Relaxed structures from a DFT study of randomly placed P atoms on Si sites in MoSi2 (I4/mmm); 5.8 per 100 lattice sites, or 9% of the Si sites

They can include metastable forms, forms that only their symmetry keeps from distorting, and reference structures, such as a clean host or a free molecule. Many lattices were held, and may come from another functional. Learned potentials proposed many of the starting structures, and made any amorphous part.

A periodic cell (63 Mo, 11 P and 115 Si atoms), relaxed in PBEsol with the lattice free:
189
Lattice="-11.1639 4.7835 3.9065 6.3775 9.5631 7.812 1.594 7.9708 -11.7197" pbc="T T T"
Si 1.598 7.965 -9.107
Si -4.795 11.171 -9.097
Si -1.59 11.173 -9.095
Si 1.594 11.16 -9.106
Mo 0.006 6.376 -7.816
Mo -3.193 9.563 -7.806
Mo -0.006 9.563 -7.815
Mo -3.191 12.749 -7.791
Si -1.585 7.969 -6.528
Si 1.584 7.986 -6.532
Si -7.978 11.16 -6.519
Si -4.811 11.156 -6.538
Si -1.571 11.159 -6.538
Si 1.593 11.16 -6.531
Si -3.183 6.38 -5.251
Si -0.014 6.379 -5.24
Si -6.397 9.564 -5.2
P -3.186 9.556 -5.192
Si 0.007 9.559 -5.199
Si 3.189 9.577 -5.203
Si -6.394 12.751 -5.201
P -3.189 12.763 -5.183
Si 0.011 12.752 -5.205
Si 3.179 12.754 -5.205
Si -6.377 15.945 -5.192
Si -0.001 15.941 -5.195
Si 3.188 15.941 -5.197
Mo -1.608 4.803 -3.896
Mo -1.607 7.945 -3.869
Mo 1.586 7.934 -3.903
Mo -4.74 7.967 -3.904
Mo -1.628 11.146 -3.931
Mo -7.967 11.155 -3.88
Mo -4.751 11.155 -3.934
Mo 1.591 11.151 -3.914
Mo -7.975 14.339 -3.903
Mo -4.764 14.325 -3.922
Mo -1.613 14.315 -3.923
Mo 1.595 14.344 -3.905
Mo 4.799 14.327 -3.921
Mo -4.784 17.533 -3.88
Mo -1.596 17.532 -3.904
Si 0.004 3.177 -2.613
P -3.212 6.356 -2.646
P 0.03 6.353 -2.645
Si -9.59 9.563 -2.628
Si -6.349 9.568 -2.635
Si -3.2 9.586 -2.582
Si 0.009 9.582 -2.622
Si 3.192 9.563 -2.623
Si -6.366 12.766 -2.626
Si -3.19 12.753 -2.578
Si -0.003 12.757 -2.621
Si 3.191 12.755 -2.615
Si -6.394 15.931 -2.625
Si -3.177 15.926 -2.626
Si 0.001 15.941 -2.62
Si 3.187 15.93 -2.618
Si 6.375 15.941 -2.625
Si -1.596 4.749 -1.282
Si -4.802 4.771 -1.278
Si 1.603 4.77 -1.279
P -7.971 7.96 -1.276
Si -4.801 7.983 -1.29
Si 1.617 7.988 -1.287
P -7.975 11.166 -1.277
Si -4.783 11.16 -1.288
Si -1.59 11.175 -1.293
Si 1.598 11.163 -1.334
Si 4.776 11.157 -1.288
Si -4.79 14.339 -1.292
Si -1.597 14.35 -1.29
Si 1.593 14.341 -1.29
Si 4.779 14.344 -1.293
P -4.785 17.536 -1.265
Si -1.59 17.533 -1.295
Si 1.58 17.523 -1.289
Si 4.791 17.525 -1.291
Si -1.599 20.723 -1.288
P -1.596 8.009 -1.237
Mo -0.001 0.001 -0.001
Mo -3.212 3.177 0.017
Mo -0.003 3.193 -0.003
Mo -6.393 6.399 -0.018
Mo -3.175 6.396 -0.046
Mo -0.027 6.401 -0.049
Mo 3.18 6.381 0.003
Mo -3.18 9.545 -0.012
Mo -9.557 9.585 -0.007
Mo -6.421 9.568 -0.03
Mo -0.002 9.564 -0.006
Mo 3.167 9.589 0.016
Mo -6.41 12.73 -0.017
Mo -3.195 12.75 0.005
Mo 0.016 12.731 0.015
Mo 3.167 12.732 0.042
Mo 6.377 12.748 0.01
Mo -0.011 15.933 0.001
Mo 3.188 15.941 -0.004
Mo -6.366 15.956 -0.014
Mo -3.212 15.955 -0.017
Mo -3.209 19.109 -0.014
Mo -0.004 19.124 0.002
P 1.574 11.141 1.247
Si -1.585 1.595 1.296
Si -7.974 4.783 1.29
Si -4.785 4.796 1.303
Si -1.596 4.789 1.286
Si 1.591 4.784 1.293
Si -7.975 7.973 1.334
Si -4.786 7.971 1.293
Si -1.597 7.963 1.334
Si 1.59 7.956 1.294
Si 4.806 11.141 1.288
Si -7.963 11.158 1.338
Si -4.791 11.162 1.296
Si -1.612 11.16 1.296
Si -4.788 14.349 1.29
Si -1.603 14.347 1.287
Si 1.574 14.366 1.286
Si 4.794 14.351 1.276
Si -4.787 17.534 1.333
Si -1.602 17.532 1.292
Si 1.574 17.526 1.279
Si -9.57 6.375 2.619
Si -6.379 6.374 2.621
Si -3.195 6.373 2.615
Si 0.002 6.375 2.611
Si 3.194 6.372 2.621
Si 3.204 9.54 2.616
Si -6.375 9.562 2.622
Si -3.195 9.566 2.623
Si -0.012 9.557 2.621
Si -6.378 12.755 2.618
Si -3.195 12.752 2.619
Si -0.027 12.768 2.614
P 3.212 12.771 2.649
Si 6.383 12.753 2.612
Si -3.189 15.94 2.617
Si -0.006 15.944 2.618
Si -3.184 19.129 2.615
Mo -7.977 4.785 3.91
Mo -1.597 4.788 3.904
Mo 1.596 4.785 3.907
Mo -7.978 7.975 3.914
Mo -4.786 7.964 3.906
Mo -1.594 7.973 3.91
Mo 1.593 7.982 3.901
Mo 4.786 7.973 3.911
Mo -4.789 11.158 3.905
Mo -1.589 11.162 3.903
Mo 1.618 11.19 3.854
Mo 4.768 11.184 3.891
Mo -4.79 14.345 3.903
Mo -1.592 14.354 3.909
Mo 1.64 14.351 3.904
Mo -1.588 17.536 3.932
Si -9.57 6.381 5.199
Si -6.394 6.392 5.192
Si -3.176 6.392 5.191
Si 0.001 6.381 5.195
Si 3.175 6.392 5.191
Si -6.381 9.566 5.206
Si -3.19 9.566 5.198
Si -0.003 9.563 5.194
Si 3.188 9.565 5.192
Si 3.187 12.738 5.241
Si -6.379 12.752 5.196
Si -3.193 12.75 5.197
Si 0 12.751 5.19
Si -3.207 15.923 5.191
Si 0 15.925 5.193
Si -4.787 7.986 6.519
Si 4.783 7.981 6.519
Si -4.787 11.156 6.525
Si -1.596 11.158 6.522
Si 1.588 11.154 6.472
Si 4.786 11.153 6.525
Si -4.783 14.345 6.527
Si -1.595 14.331 6.519
Mo 0.017 9.583 7.826
Mo 3.169 9.583 7.824
Mo 0.017 12.739 7.826
Mo -3.187 12.759 7.813
Mo -3.169 15.967 7.796
Si -4.771 11.172 9.098
Si -1.607 11.16 9.107
P 1.59 11.156 9.083
Si -4.782 14.347 9.104

A periodic cell (63 Mo, 11 P and 115 Si atoms), relaxed in PBEsol with the lattice free:
189
Lattice="-11.1619 4.7816 3.9072 6.3777 9.5648 7.8105 -1.5925 7.9724 -11.7195" pbc="T T T"
Si -1.589 7.971 -9.099
Si -7.97 11.173 -9.1
P -4.78 11.163 -9.077
Si -1.579 11.154 -9.107
Mo -6.36 9.591 -7.829
Mo -3.2 9.585 -7.829
Mo 0.005 9.567 -7.792
Mo -6.354 12.747 -7.801
Mo -9.563 12.753 -7.811
Si -4.78 7.966 -6.527
Si -1.607 7.955 -6.529
Si -4.768 11.146 -6.487
Si -11.173 11.166 -6.531
Si -7.975 11.154 -6.537
Si -1.607 11.171 -6.531
Si -3.188 6.376 -5.195
Si -0.003 6.368 -5.202
Si -6.368 9.548 -5.205
P -9.564 9.564 -5.179
Si -3.196 9.56 -5.198
P 0 9.565 -5.173
P -6.378 12.742 -5.175
Si -9.578 12.765 -5.202
Si -3.176 12.753 -5.195
Si 0.002 12.76 -5.2
Si -9.578 15.935 -5.196
Si -3.194 15.926 -5.193
Si 0.004 15.916 -5.196
Si 3.204 15.929 -5.192
P -6.374 15.95 -5.177
Mo -1.594 4.781 -3.904
Mo -7.987 7.993 -3.922
Mo -4.783 7.974 -3.906
Mo -1.578 7.992 -3.923
Mo -11.137 11.146 -3.921
Mo -1.581 11.144 -3.924
Mo 1.571 11.141 -3.926
Mo -7.965 11.163 -3.939
Mo -4.804 11.181 -3.914
Mo -7.941 14.347 -3.936
Mo -4.821 14.345 -3.937
Mo -1.602 14.35 -3.914
Mo 1.596 14.347 -3.914
Mo -7.948 17.517 -3.918
Si -0.003 3.189 -2.618
Si -6.379 6.379 -2.615
Si -3.189 6.379 -2.616
Si -0.006 6.377 -2.619
Si -9.565 9.562 -2.574
Si -6.378 9.564 -2.609
Si -3.19 9.566 -2.616
Si -0.005 9.571 -2.571
Si -9.551 12.737 -2.625
Si -6.378 12.75 -2.571
Si -3.19 12.751 -2.614
Si 0 12.753 -2.618
Si 3.19 12.751 -2.616
Si -6.375 15.939 -2.575
Si -3.187 15.931 -2.614
Si 0.001 15.944 -2.623
Si 3.189 15.943 -2.621
Si -9.551 15.953 -2.621
Si -0.001 19.11 -2.622
Si -4.782 4.784 -1.287
Si -1.595 4.781 -1.29
Si -11.164 7.968 -1.289
Si -7.967 7.971 -1.288
Si -4.786 7.973 -1.289
Si -1.595 7.97 -1.29
Si 1.594 7.973 -1.34
Si -7.97 11.154 -1.285
Si -4.784 11.153 -1.286
Si -1.596 11.162 -1.29
Si 1.596 11.161 -1.292
Si -7.968 14.345 -1.295
Si -4.779 14.345 -1.29
Si -1.59 14.347 -1.294
Si 1.596 14.344 -1.294
Si -7.974 17.533 -1.283
Si -4.792 17.525 -1.285
Si -1.582 17.524 -1.288
Si 1.599 17.521 -1.304
Si -4.793 20.732 -1.286
Mo -0.004 0.004 -0.003
Mo -3.188 3.191 0.026
Mo 0.002 3.195 0.007
Mo -9.575 6.373 0.001
Mo -6.379 6.376 0.007
Mo -3.185 6.37 0.004
Mo 0.022 6.398 0.018
Mo 0.021 9.545 0.045
Mo 3.17 9.545 0.009
Mo -9.565 9.565 0.01
Mo -6.375 9.562 0.026
Mo -3.187 9.564 0.005
Mo -6.382 12.749 0.008
Mo -9.589 12.773 -0.026
Mo -3.189 12.758 -0.005
Mo 0.002 12.751 -0.002
Mo 3.195 12.752 -0.004
Mo -6.382 15.937 0.003
Mo -3.189 15.949 -0.007
Mo 0.005 15.942 -0.006
Mo 3.195 15.943 -0.007
Mo -6.369 19.127 -0.005
Mo -3.185 19.13 -0.006
P 1.618 7.95 1.243
Si -1.585 1.579 1.284
Si -7.978 4.796 1.294
Si -4.796 4.794 1.289
Si -1.577 4.798 1.282
Si 1.598 4.774 1.289
Si -7.989 7.958 1.284
Si -4.774 7.959 1.289
Si -1.614 7.958 1.287
Si -7.984 11.17 1.284
Si -4.769 11.177 1.283
Si -1.607 11.178 1.278
Si 1.609 11.189 1.288
Si -4.782 14.349 1.289
Si -1.592 14.349 1.286
Si 4.783 14.347 1.286
Si -7.973 14.351 1.286
Si 1.599 14.35 1.287
Si -4.792 17.523 1.283
Si -1.583 17.523 1.279
Si -9.57 6.379 2.62
Si -6.373 6.366 2.616
Si -3.192 6.391 2.617
Si -0.009 6.36 2.617
Si 3.197 6.371 2.624
Si -9.579 9.566 2.613
P -6.374 9.561 2.638
Si -3.188 9.564 2.606
P -0.017 9.591 2.593
Si 3.207 9.579 2.573
Si -6.377 12.765 2.611
Si -3.186 12.754 2.616
Si 0.004 12.768 2.608
Si 3.189 12.754 2.618
Si -6.375 15.943 2.617
Si -3.187 15.931 2.61
Si 0.002 15.942 2.615
Si -6.387 19.128 2.608
Mo -1.614 4.77 3.891
Mo 1.595 4.787 3.904
Mo -7.947 7.992 3.895
Mo -4.794 7.984 3.918
Mo -1.556 8.004 3.909
Mo 1.582 8.008 3.894
Mo -4.799 11.133 3.895
Mo -1.558 11.127 3.899
Mo 1.583 11.113 3.919
Mo 4.757 11.138 3.923
Mo -7.969 11.157 3.906
Mo -4.786 14.344 3.909
Mo -1.595 14.345 3.908
Mo 1.594 14.343 3.908
Mo -4.763 17.555 3.891
Si -9.57 6.375 5.2
Si -6.403 6.378 5.181
Si -3.158 6.38 5.18
Si 0.003 6.37 5.196
Si 3.185 6.37 5.197
Si -6.395 9.581 5.231
Si -3.188 9.578 5.191
P -0.004 9.564 5.234
P 3.193 9.565 5.178
Si -6.364 12.752 5.196
Si -3.192 12.762 5.194
Si 0.003 12.768 5.198
Si 3.187 12.765 5.205
Si -6.374 15.947 5.191
Si -3.188 15.944 5.194
Si -4.781 11.173 6.52
Si -1.61 11.176 6.485
Si 1.599 11.195 6.536
Si 4.793 11.178 6.528
Si -1.597 14.35 6.522
Si -4.785 14.35 6.523
Mo -3.189 9.558 7.803
Mo -0.023 9.579 7.798
Mo 3.181 9.567 7.784
Mo -3.181 12.732 7.826
Mo -0.022 12.734 7.83
Mo -6.407 12.768 7.825
Si -4.796 11.157 9.104
P -1.596 11.156 9.082
Si -4.776 14.348 9.104

A periodic cell (63 Mo, 11 P and 115 Si atoms), relaxed in PBEsol with the lattice free:
189
Lattice="-4.78 -4.783 11.7124 -9.5706 9.5716 -0.0021 -6.3785 -9.5679 -7.8112" pbc="T T T"
Si -7.98 -7.98 -6.524
Si -11.165 -4.783 -6.524
Si -14.356 -1.593 -6.52
Si -9.571 -6.378 -5.198
Si -6.399 -6.392 -5.202
Si -12.759 -3.183 -5.195
Si -9.58 -3.188 -5.2
Si -15.948 -0.002 -5.193
Si -12.76 -0.015 -5.196
Mo -7.972 -7.973 -3.908
Mo -11.158 -4.781 -3.909
Mo -7.947 -4.765 -3.928
Mo -4.779 -4.783 -3.925
Mo -14.352 -1.582 -3.882
Mo -11.162 -1.584 -3.906
Mo -7.952 -1.612 -3.925
Mo -14.338 1.617 -3.914
Mo -11.181 1.625 -3.92
Si -9.568 -9.568 -2.615
Si -12.757 -6.376 -2.624
Si -9.567 -6.375 -2.623
Si -6.384 -6.377 -2.615
Si -15.965 -3.201 -2.627
Si -12.742 -3.2 -2.627
Si -9.566 -3.188 -2.621
Si -6.383 -3.187 -2.575
Si -3.204 -3.188 -2.618
Si -15.966 0.016 -2.624
Si -12.744 0.016 -2.623
Si -9.566 0.001 -2.618
Si -6.392 -0.001 -2.616
Si -12.769 3.184 -2.566
Si -9.555 3.178 -2.624
Si -11.159 -7.975 -1.337
Si -7.977 -7.975 -1.291
Si -14.352 -4.792 -1.301
Si -11.163 -4.781 -1.293
Si -7.978 -4.785 -1.293
Si -4.791 -4.785 -1.287
Si -17.562 -1.59 -1.296
P -14.352 -1.592 -1.271
Si -11.15 -1.595 -1.296
Si -7.977 -1.592 -1.291
Si -4.794 -1.607 -1.284
Si -1.58 -1.6 -1.287
Si -14.353 1.611 -1.291
Si -11.162 1.588 -1.289
Si -7.975 1.599 -1.289
Si -4.804 1.607 -1.286
P -11.164 4.786 -1.333
Si -7.964 4.787 -1.294
Mo -9.566 -12.751 0.027
Mo -9.583 -9.553 0.045
Mo -12.736 -9.549 0.013
Mo -15.942 -6.372 -0.008
Mo -12.738 -6.392 0.009
Mo -9.582 -6.401 0.014
Mo -6.372 -6.381 0
Mo -15.931 -3.167 -0.018
Mo -12.778 -3.166 -0.02
Mo -9.57 -3.191 -0.006
Mo -6.376 -3.192 0.002
Mo -3.154 -3.221 -0.002
Mo -15.934 -0.013 -0.021
Mo -12.779 -0.009 -0.015
Mo -9.571 0.006 -0.005
Mo -6.377 0 -0.008
Mo -3.184 -0.007 -0.028
Mo -12.726 3.225 0.03
Mo -9.603 3.226 0
Mo -6.385 3.196 -0.003
Mo -9.596 6.356 0.002
Si -11.191 -11.172 1.273
Si -14.365 -7.968 1.285
Si -7.952 -7.955 1.283
P -11.183 -7.95 1.251
Si -17.521 -4.794 1.28
Si -14.349 -4.782 1.279
Si -11.162 -4.767 1.285
Si -7.974 -4.779 1.283
Si -4.802 -4.767 1.29
Si -17.519 -1.593 1.276
Si -14.347 -1.596 1.326
Si -11.16 -1.593 1.283
Si -7.974 -1.592 1.289
Si -4.78 -1.59 1.286
Si -1.598 -1.581 1.291
Si -14.356 1.593 1.279
Si -11.147 1.577 1.285
Si -7.973 1.597 1.285
Si -4.785 1.591 1.283
P -11.14 4.81 1.307
Si -7.962 4.788 1.292
Si -12.773 -9.576 2.615
P -9.542 -9.58 2.646
Si -15.945 -6.373 2.612
Si -12.767 -6.365 2.615
Si -9.554 -6.357 2.612
Si -6.386 -6.376 2.61
P -19.129 -3.195 2.63
Si -15.938 -3.185 2.61
Si -12.754 -3.19 2.611
Si -9.564 -3.184 2.611
Si -6.376 -3.184 2.617
Si -3.203 -3.164 2.615
Si -15.937 0.003 2.569
Si -12.754 -0.008 2.609
Si -9.567 0 2.616
Si -6.379 0 2.613
Si -3.191 0.002 2.606
Si -9.543 3.176 2.614
Si -6.376 3.189 2.612
Si -9.55 6.402 2.621
P -12.778 3.173 2.653
Mo -11.143 -14.33 3.883
Mo -11.117 -11.157 3.876
Mo -17.54 -7.961 3.901
Mo -14.338 -7.969 3.899
Mo -11.135 -7.998 3.882
Mo -7.977 -8.012 3.903
Mo -14.355 -4.775 3.899
Mo -11.163 -4.792 3.898
Mo -7.964 -4.79 3.897
Mo -4.761 -4.805 3.89
Mo -17.56 -4.749 3.889
Mo -17.551 -1.574 3.911
Mo -14.379 -1.573 3.924
Mo -11.169 -1.592 3.9
Mo -7.973 -1.596 3.907
Mo -4.782 -1.597 3.909
Mo -14.36 1.594 3.905
Mo -11.189 1.618 3.883
Mo -7.976 1.595 3.904
Mo -4.781 1.593 3.896
Mo -11.186 4.768 3.863
Mo -7.978 4.793 3.902
Mo -11.162 7.976 3.902
Si -12.767 -9.575 5.18
Si -9.576 -9.563 5.228
Si -15.943 -6.376 5.189
Si -12.765 -6.365 5.182
Si -9.559 -6.37 5.178
Si -6.371 -6.364 5.196
Si -19.145 -3.198 5.227
Si -15.931 -3.209 5.192
Si -12.756 -3.186 5.188
Si -9.568 -3.184 5.188
Si -6.374 -3.182 5.192
Si -3.188 -3.192 5.198
P -15.926 0.02 5.16
Si -12.742 0.003 5.195
Si -9.565 0.001 5.19
Si -6.381 0 5.191
Si -12.753 3.197 5.234
Si -9.572 3.193 5.188
P -11.16 -7.97 6.538
Si -7.969 -7.95 6.516
Si -14.346 -4.783 6.52
Si -11.159 -4.772 6.511
Si -7.976 -4.782 6.474
Si -4.781 -4.776 6.522
Si -14.327 -1.603 6.521
Si -11.159 -1.594 6.517
Si -7.973 -1.593 6.518
Si -4.777 -1.59 6.52
Si -14.342 1.606 6.525
Si -11.156 1.597 6.518
Si -7.972 1.597 6.514
Si -11.159 4.795 6.517
P -17.557 -1.607 6.561
Mo -9.567 -6.38 7.802
Mo -6.398 -6.367 7.821
Mo -12.752 -3.191 7.805
Mo -9.547 -3.213 7.82
Mo -6.393 -3.214 7.825
Mo -15.968 -0.011 7.788
Mo -12.764 0.006 7.806
Mo -9.568 0 7.804
Mo -12.757 3.204 7.816
P -7.974 -4.783 9.069
Si -4.782 -4.798 9.096
Si -11.159 -1.594 9.091
Si -7.976 -1.581 9.093
Si -14.34 1.61 9.089
Si -11.158 1.598 9.096
Si -6.375 -3.176 10.427
Si -9.569 0.003 10.422
Si -12.752 3.18 10.423
Mo -7.964 -1.601 11.707
